Relaxed structures from a DFT study of interstitial C inside the layer in free-standing monolayer 1T-HfS2

They can include metastable forms and reference structures, such as a clean host or a free molecule. Learned potentials proposed many of the starting structures, and made any amorphous part.

A slab (CHf64S128, charge +2), relaxed in r2SCAN+rVV10:
193
Lattice="29.0665 0 0 -14.5333 25.1724 0 0 0 19" pbc="T T F"
S -5.452 13.631 7.746
S 19.989 7.308 7.84
S 23.629 7.293 7.825
S -3.62 10.46 7.778
S 0.031 10.457 7.83
S 18.155 10.477 7.81
S 21.797 10.466 7.774
S -1.802 13.628 7.768
S 1.836 13.625 7.822
S 19.966 13.64 7.766
S 16.327 13.654 7.823
S -7.281 16.806 7.77
S -3.63 16.798 7.767
S 0.012 16.79 7.801
S 18.134 16.817 7.808
S -5.458 19.972 7.828
S -1.814 19.952 7.827
S 27.285 0.769 7.873
S 16.354 1.047 7.914
S 19.999 1.032 7.933
S 12.707 1.06 7.934
S 21.838 4.14 7.917
S 14.527 4.187 7.92
S 18.178 4.172 7.898
S -1.771 7.282 7.88
S 12.704 7.33 7.918
S 16.344 7.325 7.87
S 3.653 10.459 7.893
S 7.271 10.471 7.919
S 10.891 10.482 7.904
S 14.519 10.485 7.86
S 5.461 13.627 7.872
S 9.082 13.639 7.892
S 12.704 13.654 7.875
S 3.645 16.786 7.853
S 7.269 16.789 7.899
S 10.892 16.808 7.91
S 14.507 16.845 7.893
S 1.825 19.94 7.859
S 5.455 19.935 7.913
S -9.108 20 7.87
S -3.645 23.108 7.9
S 0.001 23.091 7.886
S 3.64 23.078 7.915
S 14.304 23.263 7.878
S 23.678 0.992 8.029
S 9.055 1.069 8.007
S 25.521 4.088 7.986
S 10.88 4.19 7.977
S 1.855 7.285 7.963
S 5.452 7.303 8.002
S 9.07 7.322 7.971
S 9.075 19.94 7.965
S 12.698 20.016 8.013
S 16.304 20.064 7.972
S -7.293 23.137 7.962
S 7.269 23.067 7.975
S 0.052 4.083 8.127
S 7.231 4.173 8.074
S 10.872 23.063 8.11
S -10.969 23.177 8.121
S 5.393 1.063 8.16
S 3.617 4.136 8.161
S 1.712 0.988 8.487
C 13.853 24.793 8.506
Hf -5.455 9.45 9.218
Hf 19.982 9.44 9.238
Hf -1.816 9.452 9.244
Hf -7.268 12.585 9.185
Hf -3.634 12.589 9.185
Hf -0.004 12.59 9.231
Hf 18.166 12.585 9.228
Hf -9.077 15.722 9.208
Hf -5.447 15.73 9.18
Hf -1.82 15.73 9.204
Hf -7.255 18.873 9.235
Hf -3.631 18.873 9.233
Hf 14.528 0.001 9.349
Hf 16.347 3.151 9.349
Hf 14.54 6.298 9.341
Hf 18.164 6.297 9.302
Hf 21.791 6.291 9.295
Hf 25.414 6.32 9.283
Hf 12.724 9.442 9.332
Hf 16.353 9.442 9.28
Hf 1.825 9.461 9.326
Hf 3.631 12.589 9.292
Hf 7.265 12.581 9.33
Hf 10.903 12.582 9.326
Hf 14.536 12.581 9.283
Hf 1.806 15.727 9.255
Hf 5.434 15.72 9.307
Hf 9.066 15.709 9.34
Hf 12.716 15.72 9.33
Hf 16.344 15.727 9.273
Hf 18.181 18.848 9.266
Hf -0.01 18.872 9.259
Hf 3.609 18.865 9.309
Hf -5.426 22.021 9.327
Hf -1.814 22.022 9.302
Hf 1.798 22.017 9.32
Hf 10.918 0.004 9.384
Hf 23.604 3.14 9.412
Hf 12.728 3.153 9.385
Hf 19.971 3.153 9.357
Hf 0.028 6.337 9.388
Hf 10.917 6.302 9.398
Hf 9.095 9.446 9.372
Hf 5.463 9.452 9.374
Hf 7.227 18.849 9.365
Hf 10.864 18.825 9.383
Hf 14.522 18.873 9.391
Hf -9.029 22.027 9.382
Hf 5.404 22.006 9.374
Hf 8.995 21.974 9.435
Hf 3.604 25.169 9.363
Hf 7.2 25.168 9.402
Hf 7.315 0.01 9.488
Hf 9.112 3.161 9.464
Hf 3.666 6.328 9.487
Hf 7.294 6.31 9.46
Hf 5.497 3.173 9.608
Hf -1.81 3.257 9.572
Hf -12.613 21.976 9.568
Hf 12.591 21.954 9.583
Hf 10.772 25.1 9.592
Hf 3.735 0.013 9.694
Hf 1.88 3.226 9.696
Hf 0.246 0.138 10.366
S -5.451 11.545 10.631
S -7.263 14.682 10.626
S -3.647 14.677 10.626
S -3.641 8.406 10.686
S 18.188 8.409 10.709
S 21.813 8.409 10.681
S -1.837 11.548 10.656
S 1.79 11.561 10.721
S 12.737 11.555 10.75
S 16.373 11.553 10.699
S 19.999 11.55 10.65
S -0.027 14.679 10.667
S 3.605 14.683 10.724
S 14.554 14.688 10.73
S 18.186 14.688 10.666
S -9.076 17.816 10.673
S -5.454 17.807 10.653
S -1.835 17.808 10.669
S 1.786 17.81 10.713
S 16.377 17.824 10.739
S -3.628 20.939 10.726
S -0.016 20.949 10.733
S 10.94 2.085 10.848
S 14.552 2.091 10.798
S 18.169 2.099 10.791
S 21.79 2.1 10.826
S 12.747 5.255 10.811
S 16.372 5.257 10.767
S 19.995 5.263 10.754
S 23.626 5.271 10.76
S -0.029 8.436 10.76
S 7.277 8.434 10.839
S 10.923 8.417 10.803
S 14.56 8.41 10.753
S 3.62 8.455 10.832
S 5.437 11.566 10.77
S 9.089 11.56 10.779
S 7.25 14.685 10.764
S 10.904 14.686 10.765
S 5.413 17.806 10.768
S 9.062 17.808 10.804
S 12.715 17.818 10.803
S -10.846 20.903 10.844
S -7.243 20.926 10.755
S 7.205 20.937 10.845
S 3.596 20.951 10.776
S -5.403 24.078 10.836
S -1.801 24.095 10.783
S 1.808 24.105 10.783
S 5.42 24.111 10.822
S 25.445 2.081 10.884
S -1.851 5.324 10.853
S 9.119 5.267 10.879
S 10.828 20.918 10.916
S 14.525 20.991 10.871
S 8.999 24.085 10.926
S 7.332 2.086 10.955
S 5.473 5.307 10.953
S 1.802 5.372 10.968
S -8.979 24.044 10.965
S 12.682 24.102 11.031
S 3.694 2.131 11.108
S -0.051 2.367 11.254
S -12.502 23.938 11.252

A slab (CHf36S72, charge +1, net moment 1 μB), relaxed in rev-vdW-DF2:
109
Lattice="21.7761 0 0 -10.888 18.8586 0 0 0 19" pbc="T T F"
S 19.721 1.185 7.617
S 18.142 4.17 8.017
S -1.793 7.32 7.996
S 16.295 7.332 8.001
S -3.639 10.491 8.005
S 0.025 10.487 8.028
S 14.484 10.486 8.039
S 16.355 0.997 8.138
S 0.069 4.106 8.131
S 10.867 4.172 8.143
S 14.501 4.165 8.076
S 1.857 7.301 8.077
S 5.441 7.304 8.146
S 9.056 7.329 8.136
S 12.674 7.332 8.085
S 3.644 10.473 8.088
S 7.26 10.481 8.11
S 10.872 10.519 8.119
S 1.827 13.644 8.101
S 5.437 13.64 8.14
S -5.457 13.672 8.101
S -1.806 13.656 8.073
S 0.001 16.779 8.144
S 9.048 1.041 8.204
S 12.705 1.027 8.155
S 3.621 4.123 8.241
S 7.227 4.158 8.212
S 9.088 13.714 8.197
S 12.697 13.762 8.231
S 7.211 16.702 8.212
S -3.642 16.807 8.169
S 3.632 16.759 8.164
S 10.419 17.337 8.152
S 5.385 1.022 8.305
S -7.355 16.776 8.34
S 1.699 0.93 8.524
C 9.505 18.795 8.59
Hf 18.124 6.301 9.417
Hf -1.81 9.431 9.428
Hf 16.318 3.117 9.501
Hf -1.843 3.225 9.506
Hf 0.017 6.308 9.475
Hf 14.509 6.273 9.511
Hf -5.435 9.411 9.458
Hf 1.819 9.437 9.505
Hf 12.687 9.417 9.54
Hf 14.544 12.503 9.495
Hf -3.613 12.566 9.479
Hf 0.004 12.567 9.504
Hf 3.624 12.577 9.549
Hf 7.228 12.558 9.547
Hf 10.912 0.002 9.62
Hf 18.299 0 9.585
Hf 9.081 3.143 9.636
Hf 12.704 3.129 9.568
Hf 3.629 6.281 9.613
Hf 7.263 6.288 9.611
Hf 10.887 6.281 9.566
Hf 5.434 9.421 9.559
Hf 9.068 9.434 9.572
Hf 10.878 12.578 9.603
Hf -5.357 15.727 9.604
Hf -1.777 15.715 9.582
Hf 1.821 15.717 9.596
Hf 3.674 18.853 9.614
Hf 7.281 0.011 9.7
Hf 1.826 3.135 9.718
Hf 5.452 3.147 9.724
Hf 5.413 15.739 9.666
Hf 3.65 0.007 9.822
Hf 8.971 15.711 9.76
Hf -8.865 15.601 9.936
Hf -10.872 18.837 10.308
S 16.359 5.249 10.918
S -1.856 5.274 10.903
S -3.627 8.379 10.886
S -0.032 8.378 10.92
S 14.542 8.384 10.937
S -5.426 11.497 10.934
S -1.822 11.492 10.922
S 14.556 2.123 11.017
S 18.2 2.111 10.955
S 12.726 5.251 10.994
S 3.605 8.405 11.006
S 7.255 8.404 11.027
S 10.899 8.392 11.005
S 1.788 11.499 10.97
S 5.435 11.519 11.008
S 9.064 11.532 11.023
S 12.731 11.513 10.991
S -3.608 14.613 11.012
S -0.013 14.626 11.013
S 5.476 17.829 11.05
S 7.29 2.101 11.135
S 10.919 2.103 11.061
S 1.761 5.299 11.052
S 5.439 5.28 11.095
S 9.091 5.259 11.054
S 3.58 14.624 11.056
S 7.193 14.612 11.102
S 10.866 14.691 11.08
S -1.785 17.776 11.076
S 1.826 17.803 11.055
S 3.634 2.133 11.217
S -0.132 2.247 11.191
S -7.126 14.542 11.161
S -5.383 17.75 11.159
S -8.961 17.672 11.383
S 8.927 17.696 11.383

A slab (CHf64S128, charge +1, net moment 1 μB), relaxed in r2SCAN+rVV10:
193
Lattice="29.0665 0 0 -14.5333 25.1724 0 0 0 19" pbc="T T F"
S 27.016 1.158 7.626
S 21.797 4.162 8.049
S 25.439 4.173 8.016
S -1.786 7.322 8.001
S 19.967 7.324 8.027
S 23.595 7.332 7.977
S -3.632 10.487 7.969
S 0.03 10.479 8.012
S 18.145 10.486 8.026
S 21.781 10.487 7.981
S -5.455 13.645 7.984
S -1.804 13.644 7.996
S 1.835 13.638 8.04
S 19.965 13.645 8.005
S -7.274 16.803 8.029
S -3.628 16.803 8.023
S 0.012 16.797 8.046
S 16.349 1.039 8.135
S 19.993 1.022 8.128
S 23.644 0.994 8.135
S 14.519 4.182 8.129
S 18.16 4.174 8.088
S 1.86 7.303 8.096
S 12.697 7.328 8.123
S 16.331 7.329 8.074
S 3.653 10.469 8.079
S 7.267 10.472 8.113
S 10.888 10.482 8.106
S 14.514 10.486 8.072
S 5.459 13.633 8.081
S 9.081 13.639 8.095
S 12.706 13.654 8.086
S 16.33 13.654 8.052
S 3.643 16.794 8.081
S 7.266 16.794 8.107
S 10.897 16.804 8.107
S 14.524 16.838 8.109
S 18.147 16.802 8.051
S 1.825 19.943 8.103
S 5.452 19.942 8.133
S -9.091 19.981 8.129
S -5.449 19.965 8.091
S -1.811 19.952 8.085
S -3.642 23.097 8.147
S 0 23.085 8.129
S 3.639 23.073 8.14
S 9.052 1.05 8.225
S 12.704 1.05 8.163
S 0.074 4.117 8.15
S 7.234 4.161 8.244
S 10.877 4.181 8.181
S 5.448 7.301 8.169
S 9.067 7.318 8.161
S 9.07 19.949 8.161
S 12.726 20.023 8.205
S 16.352 20.067 8.236
S 10.858 23.015 8.222
S -7.281 23.118 8.194
S 7.267 23.06 8.169
S 14.076 23.635 8.175
S 5.393 1.027 8.331
S 3.625 4.128 8.271
S -10.981 23.093 8.354
S 1.712 0.941 8.544
C 13.19 25.116 8.599
Hf 25.406 6.319 9.405
Hf -1.819 9.447 9.409
Hf 19.978 9.434 9.443
Hf 23.608 9.445 9.404
Hf -3.632 12.587 9.409
Hf 0 12.587 9.444
Hf 21.8 12.578 9.418
Hf -5.44 15.728 9.437
Hf 19.98 3.135 9.519
Hf 23.602 3.122 9.48
Hf -1.846 3.233 9.497
Hf 0.012 6.317 9.487
Hf 14.536 6.293 9.547
Hf 18.166 6.29 9.498
Hf 21.791 6.285 9.459
Hf 1.819 9.448 9.495
Hf 12.716 9.439 9.536
Hf 16.348 9.437 9.491
Hf 3.633 12.588 9.498
Hf 7.262 12.583 9.53
Hf 10.897 12.587 9.529
Hf 14.528 12.582 9.5
Hf 18.162 12.579 9.46
Hf -9.069 15.708 9.464
Hf -1.811 15.73 9.452
Hf 1.816 15.731 9.488
Hf 5.443 15.733 9.524
Hf 9.069 15.727 9.538
Hf 12.709 15.737 9.537
Hf 16.336 15.723 9.515
Hf 18.195 18.812 9.509
Hf -7.246 18.867 9.498
Hf -3.621 18.872 9.496
Hf 0.004 18.877 9.512
Hf 3.627 18.877 9.544
Hf 10.914 0.005 9.618
Hf 14.543 0.002 9.583
Hf 18.179 -0.001 9.575
Hf 12.724 3.148 9.598
Hf 16.352 3.144 9.553
Hf 3.633 6.294 9.628
Hf 7.271 6.298 9.63
Hf 10.904 6.296 9.595
Hf 5.45 9.439 9.555
Hf 9.084 9.442 9.564
Hf 7.251 18.88 9.568
Hf 10.866 18.867 9.555
Hf 14.523 18.887 9.591
Hf -8.997 22.035 9.622
Hf -5.411 22.023 9.586
Hf -1.8 22.026 9.558
Hf 1.819 22.027 9.564
Hf 5.436 22.027 9.599
Hf 7.299 25.167 9.588
Hf 11.04 25.164 9.573
Hf 7.287 0.012 9.711
Hf 1.827 3.142 9.735
Hf 5.459 3.154 9.741
Hf 9.095 3.153 9.657
Hf 9.038 22.044 9.661
Hf 3.653 0.009 9.834
Hf 12.609 22.019 9.755
Hf -12.515 21.919 9.919
Hf -14.515 25.148 10.31
S -3.642 8.399 10.843
S -5.449 11.534 10.846
S 25.485 2.112 10.926
S -1.864 5.278 10.888
S 20.002 5.26 10.926
S 23.633 5.258 10.878
S -0.035 8.403 10.902
S 18.184 8.403 10.913
S 21.813 8.401 10.866
S -1.832 11.53 10.857
S 1.792 11.54 10.916
S 16.363 11.544 10.919
S 19.996 11.539 10.874
S -7.258 14.669 10.876
S -3.638 14.666 10.869
S -0.016 14.668 10.899
S 3.615 14.674 10.941
S 18.182 14.676 10.907
S -9.066 17.799 10.933
S -5.444 17.8 10.916
S -1.822 17.804 10.924
S 14.552 2.102 11.016
S 18.185 2.114 10.989
S 21.828 2.13 10.972
S 12.736 5.257 11.016
S 16.37 5.258 10.969
S 3.605 8.424 10.993
S 7.262 8.419 11.02
S 10.91 8.411 11.002
S 14.55 8.406 10.961
S 5.435 11.55 10.965
S 12.726 11.55 10.958
S 9.083 11.553 10.977
S 7.259 14.682 10.969
S 10.902 14.688 10.968
S 14.54 14.683 10.951
S 1.801 17.808 10.953
S 5.431 17.808 10.985
S 9.079 17.816 10.997
S 12.713 17.829 10.997
S 16.371 17.814 10.972
S -7.236 20.927 11.013
S -3.622 20.942 10.985
S 7.221 20.947 11.05
S -0.005 20.954 10.983
S 3.612 20.958 11.007
S -1.801 24.105 11.022
S 1.82 24.118 11.01
S 5.45 24.132 11.022
S 9.112 24.152 11.021
S 7.295 2.099 11.14
S 10.925 2.095 11.063
S 1.761 5.307 11.053
S 5.442 5.285 11.102
S 9.096 5.264 11.066
S -10.781 20.859 11.15
S 10.836 20.926 11.091
S 14.516 21.003 11.06
S -5.415 24.089 11.069
S 3.635 2.132 11.222
S -0.139 2.245 11.18
S -9.021 24.065 11.16
S -12.603 23.977 11.374
S 12.569 24.012 11.366

A slab (CHf36S72), relaxed in rev-vdW-DF2:
109
Lattice="21.7761 0 0 -10.888 18.8586 0 0 0 19" pbc="T T F"
S 9.073 13.613 7.91
S 19.959 0.871 7.972
S 1.946 1.104 8.009
S 5.493 1.064 7.994
S 9.074 1.058 7.984
S 12.654 1.064 7.997
S 16.201 1.104 8.011
S 3.668 4.216 8.012
S 7.273 4.214 7.984
S 10.875 4.213 7.985
S 14.479 4.216 8.015
S 5.446 7.358 7.985
S 9.074 7.363 7.973
S 12.702 7.358 7.986
S -3.604 10.436 8.045
S -0.025 10.436 8.046
S 3.601 10.467 8.004
S 7.253 10.508 7.976
S 10.894 10.508 7.976
S 14.545 10.467 8.004
S -5.417 13.603 8.001
S -1.814 13.591 8.017
S 1.788 13.604 8.003
S 5.418 13.629 7.984
S 12.729 13.629 7.982
S -7.21 16.779 7.999
S -3.612 16.757 7.998
S -0.016 16.757 7.999
S 3.581 16.78 8.002
S 7.183 16.853 8.001
S 10.964 16.853 8
S -1.815 7.265 8.109
S 1.766 7.293 8.055
S 16.38 7.293 8.056
S -0.078 4.079 8.185
S 18.223 4.079 8.186
Hf 9.073 15.693 9.234
Hf 7.293 0.004 9.447
Hf 10.855 0.004 9.449
Hf 9.073 3.168 9.438
Hf 3.635 6.301 9.45
Hf 7.266 6.311 9.43
Hf 10.881 6.311 9.431
Hf 5.438 9.437 9.43
Hf 12.709 9.437 9.43
Hf 9.073 9.457 9.418
Hf -7.236 12.565 9.438
Hf 3.608 12.566 9.439
Hf 7.237 12.587 9.431
Hf 10.91 12.587 9.43
Hf -9.034 15.72 9.422
Hf -5.416 15.697 9.444
Hf 1.787 15.698 9.446
Hf 5.405 15.722 9.423
Hf 3.748 0.011 9.474
Hf 14.4 0.012 9.477
Hf 0.282 0.074 9.516
Hf 17.866 0.076 9.518
Hf 1.87 3.184 9.501
Hf 5.478 3.17 9.463
Hf 12.668 3.17 9.466
Hf 16.276 3.185 9.502
Hf 14.512 6.301 9.452
Hf -1.815 9.372 9.535
Hf 1.799 9.396 9.476
Hf 16.348 9.395 9.476
Hf -3.62 12.538 9.475
Hf -0.009 12.538 9.476
Hf -1.815 15.692 9.451
Hf -0.027 6.194 9.568
Hf 18.174 6.194 9.569
C 19.963 0.588 9.803
Hf 19.962 2.841 9.778
S 7.311 14.734 10.817
S 10.837 14.734 10.816
S 9.074 17.904 10.785
S 3.733 2.092 10.924
S 7.29 2.1 10.897
S 10.856 2.101 10.899
S 14.414 2.092 10.927
S 5.476 5.266 10.898
S 9.073 5.265 10.884
S 12.67 5.266 10.9
S 3.656 8.399 10.907
S 7.268 8.412 10.876
S 10.878 8.412 10.876
S 14.491 8.4 10.908
S -5.451 11.516 10.912
S -1.815 11.511 10.942
S 1.821 11.516 10.913
S 5.454 11.552 10.882
S 9.074 11.564 10.862
S 12.693 11.552 10.882
S -7.245 14.662 10.888
S -3.622 14.653 10.909
S -0.008 14.653 10.91
S 3.616 14.662 10.89
S -5.383 17.791 10.916
S -1.815 17.797 10.906
S 1.753 17.791 10.918
S -1.814 5.154 11.049
S 1.887 5.268 10.962
S 16.26 5.269 10.964
S -3.644 8.359 10.968
S 0.016 8.359 10.968
S -8.948 17.773 10.955
S 5.319 17.773 10.957
S 0.285 2.14 11.089
S 17.863 2.14 11.09

A slab (CHf64S128), relaxed in r2SCAN+rVV10:
193
Lattice="29.0665 0 0 -14.5333 25.1724 0 0 0 19" pbc="T T F"
S 12.716 1.055 7.948
S 10.909 4.213 7.949
S 14.523 4.213 7.948
S 12.716 7.367 7.948
S 12.717 19.935 7.926
S 27.249 0.87 7.971
S 1.945 1.103 8.016
S 5.507 1.062 7.984
S 9.108 1.056 7.956
S 16.325 1.056 7.955
S 19.926 1.063 7.982
S 23.488 1.103 8.017
S 3.676 4.215 8.017
S 7.294 4.212 7.97
S 18.139 4.212 7.969
S 21.758 4.215 8.016
S 5.454 7.355 7.987
S 9.089 7.363 7.958
S 16.344 7.364 7.958
S 19.979 7.355 7.987
S 3.61 10.469 8.009
S 7.262 10.503 7.973
S 10.899 10.515 7.958
S 14.534 10.515 7.958
S 18.172 10.503 7.973
S 21.824 10.469 8.009
S -5.433 13.606 8.004
S -1.817 13.596 8.016
S 1.8 13.606 8.003
S 5.436 13.63 7.983
S 19.997 13.63 7.983
S 9.08 13.657 7.968
S 12.717 13.666 7.965
S 16.354 13.657 7.969
S -7.253 16.768 7.98
S -3.627 16.755 7.986
S -0.006 16.754 7.985
S 3.62 16.768 7.979
S 7.257 16.789 7.975
S 10.897 16.816 7.974
S 14.537 16.816 7.974
S 18.177 16.789 7.976
S -9.064 19.926 7.973
S -5.438 19.912 7.969
S -1.817 19.908 7.967
S 1.805 19.912 7.969
S 5.431 19.926 7.972
S 9.067 19.947 7.981
S 16.367 19.947 7.982
S -10.855 23.094 7.995
S -7.24 23.073 7.971
S -3.625 23.068 7.958
S -0.009 23.068 7.957
S 3.607 23.073 7.969
S 7.222 23.094 7.993
S 10.832 23.161 8.013
S 14.602 23.161 8.013
S -1.817 7.264 8.119
S 1.773 7.294 8.065
S 23.661 7.294 8.065
S -3.612 10.439 8.052
S -0.021 10.439 8.052
S -0.071 4.076 8.197
S 25.505 4.076 8.198
Hf 12.717 22.015 9.255
Hf 7.325 0.006 9.411
Hf 10.917 0.002 9.393
Hf 14.516 0.002 9.392
Hf 18.109 0.006 9.409
Hf 5.498 3.17 9.44
Hf 9.107 3.162 9.398
Hf 12.717 3.159 9.387
Hf 16.327 3.162 9.397
Hf 19.935 3.17 9.439
Hf 3.648 6.305 9.445
Hf 7.285 6.31 9.409
Hf 10.907 6.311 9.388
Hf 14.526 6.311 9.387
Hf 18.148 6.31 9.408
Hf 21.785 6.305 9.444
Hf 5.45 9.444 9.423
Hf 19.983 9.444 9.423
Hf 9.087 9.457 9.399
Hf 12.717 9.459 9.391
Hf 16.346 9.456 9.399
Hf -7.258 12.569 9.434
Hf 3.625 12.569 9.434
Hf 7.263 12.592 9.41
Hf 10.901 12.605 9.4
Hf 14.533 12.605 9.4
Hf 18.171 12.592 9.41
Hf -9.074 15.727 9.414
Hf -5.442 15.71 9.426
Hf -1.817 15.705 9.432
Hf 1.809 15.71 9.426
Hf 5.441 15.727 9.413
Hf 9.078 15.742 9.406
Hf 16.356 15.742 9.406
Hf 12.717 15.757 9.404
Hf -10.878 18.885 9.41
Hf -7.248 18.866 9.413
Hf -3.626 18.86 9.411
Hf -0.007 18.86 9.41
Hf 3.615 18.866 9.412
Hf 7.245 18.885 9.409
Hf 10.88 18.899 9.421
Hf 14.553 18.899 9.422
Hf -12.675 22.039 9.418
Hf -9.045 22.019 9.412
Hf -5.429 22.015 9.401
Hf -1.817 22.014 9.396
Hf 1.796 22.015 9.4
Hf 5.412 22.019 9.41
Hf 9.041 22.04 9.417
Hf 3.759 0.016 9.458
Hf 21.674 0.016 9.456
Hf 0.277 0.08 9.513
Hf 25.157 0.081 9.514
Hf 1.88 3.188 9.5
Hf 23.553 3.188 9.5
Hf -1.817 9.382 9.529
Hf 1.804 9.401 9.473
Hf 23.63 9.401 9.473
Hf -3.629 12.551 9.463
Hf -0.004 12.551 9.463
Hf -0.025 6.198 9.566
Hf 25.458 6.198 9.566
C 27.25 0.59 9.786
Hf 27.25 2.839 9.775
S 10.919 2.1 10.83
S 14.515 2.1 10.83
S 9.109 5.258 10.836
S 12.717 5.258 10.826
S 16.324 5.258 10.836
S 7.289 8.405 10.848
S 10.908 8.408 10.83
S 14.525 8.408 10.829
S 18.145 8.405 10.847
S 9.091 11.555 10.84
S 12.717 11.557 10.834
S 16.342 11.554 10.84
S 7.271 14.697 10.847
S 10.902 14.707 10.84
S 14.531 14.707 10.84
S 18.163 14.697 10.848
S -9.074 17.83 10.85
S 5.441 17.83 10.849
S 9.082 17.855 10.847
S 12.716 17.866 10.839
S 16.351 17.855 10.848
S -7.238 20.966 10.849
S -3.622 20.965 10.842
S -0.01 20.965 10.841
S 3.605 20.966 10.847
S 10.941 21.04 10.807
S 14.492 21.04 10.807
S -5.413 24.114 10.843
S -1.816 24.116 10.834
S 1.78 24.114 10.842
S 12.717 24.235 10.777
S 3.755 2.092 10.899
S 7.328 2.099 10.853
S 18.105 2.099 10.851
S 21.678 2.092 10.899
S 1.895 5.267 10.946
S 5.5 5.261 10.87
S 19.933 5.26 10.869
S 23.539 5.267 10.946
S 3.665 8.398 10.888
S 21.768 8.398 10.888
S -5.46 11.525 10.892
S -1.816 11.524 10.917
S 1.826 11.525 10.892
S 5.463 11.545 10.86
S 19.97 11.545 10.861
S -7.268 14.68 10.861
S -3.634 14.672 10.877
S 0.001 14.672 10.877
S 3.635 14.68 10.861
S -5.442 17.82 10.854
S -1.816 17.818 10.855
S 1.809 17.82 10.854
S -10.87 20.975 10.854
S 7.237 20.975 10.853
S -12.583 24.092 10.931
S -9 24.107 10.873
S 5.366 24.107 10.871
S 8.949 24.092 10.931
S -1.816 5.153 11.033
S -3.649 8.363 10.951
S 0.015 8.363 10.951
S 0.288 2.134 11.074
S 25.146 2.134 11.074

A slab (CHf36S72, charge -1, net moment 1 μB), relaxed in rev-vdW-DF2:
109
Lattice="21.7761 0 0 -10.888 18.8586 0 0 0 19" pbc="T T F"
S 19.961 1.104 7.881
S 6.926 16.676 7.925
S 11.22 16.675 7.925
S 7.237 10.481 8.05
S 10.909 10.481 8.05
S 9.073 13.681 7.959
S 1.889 1.054 8.096
S 16.258 1.054 8.096
S -0.013 4.171 8.13
S 3.65 4.189 8.133
S 7.265 4.184 8.143
S 10.881 4.184 8.143
S 14.496 4.189 8.133
S 18.159 4.17 8.13
S -1.815 7.332 8.143
S 1.818 7.33 8.136
S 5.438 7.333 8.118
S 9.073 7.325 8.09
S 12.708 7.333 8.118
S 16.328 7.33 8.136
S 3.599 10.469 8.138
S 14.548 10.469 8.138
S 5.354 13.594 8.09
S 12.793 13.594 8.09
S 5.486 1.043 8.167
S 9.073 1.038 8.188
S 12.66 1.043 8.167
S -3.621 10.477 8.182
S -0.009 10.477 8.182
S -5.407 13.613 8.19
S -1.815 13.614 8.216
S 1.777 13.613 8.19
S -7.163 16.76 8.163
S -3.603 16.754 8.212
S -0.027 16.754 8.212
S 3.534 16.761 8.163
C 9.074 18.366 8.628
Hf 9.073 16.082 9.143
Hf 7.285 12.675 9.441
Hf 10.862 12.675 9.442
Hf 9.073 9.486 9.483
Hf -10.812 18.814 9.524
Hf 7.183 18.814 9.524
Hf 1.833 3.122 9.558
Hf 5.455 3.142 9.601
Hf 12.692 3.142 9.601
Hf 16.314 3.122 9.558
Hf -1.815 3.163 9.638
Hf 9.073 3.152 9.608
Hf 0.022 6.281 9.564
Hf 3.644 6.289 9.587
Hf 7.264 6.311 9.56
Hf 10.882 6.31 9.56
Hf 14.503 6.289 9.586
Hf 18.124 6.282 9.564
Hf -1.815 9.413 9.623
Hf 1.825 9.433 9.614
Hf 16.321 9.433 9.614
Hf 5.461 9.465 9.552
Hf 12.685 9.465 9.552
Hf 3.64 12.576 9.609
Hf 14.506 12.576 9.61
Hf -9.061 15.706 9.601
Hf -5.435 15.701 9.649
Hf 1.805 15.702 9.649
Hf 5.432 15.706 9.601
Hf -7.232 18.841 9.594
Hf 3.603 18.841 9.594
Hf -3.622 18.852 9.649
Hf -0.008 18.852 9.649
Hf -3.628 12.56 9.659
Hf -0.001 12.56 9.659
Hf -1.815 15.704 9.679
S 7.37 14.755 10.831
S 10.776 14.755 10.831
S 9.073 11.579 10.902
S 0.002 2.042 10.983
S 18.144 2.042 10.983
S 3.628 2.1 11.038
S 14.518 2.1 11.038
S -1.815 5.216 11.029
S 1.819 5.222 11.018
S 16.327 5.222 11.018
S 5.459 5.254 11.032
S 9.073 5.269 11.027
S 12.687 5.255 11.032
S -3.634 8.34 11.05
S 0.004 8.34 11.05
S 3.659 8.382 11.028
S 7.285 8.416 10.981
S 10.861 8.416 10.981
S 14.487 8.382 11.028
S 5.508 11.552 10.982
S 12.638 11.551 10.982
S -9.041 17.779 11.037
S 5.411 17.779 11.037
S 7.261 2.117 11.073
S 10.885 2.117 11.072
S -5.452 11.49 11.078
S -1.815 11.487 11.098
S 1.822 11.49 11.078
S -7.239 14.63 11.074
S -3.624 14.646 11.119
S -0.005 14.646 11.119
S 3.609 14.63 11.073
S 9.073 17.725 11.085
S -5.438 17.814 11.092
S -1.815 17.816 11.116
S 1.808 17.814 11.092
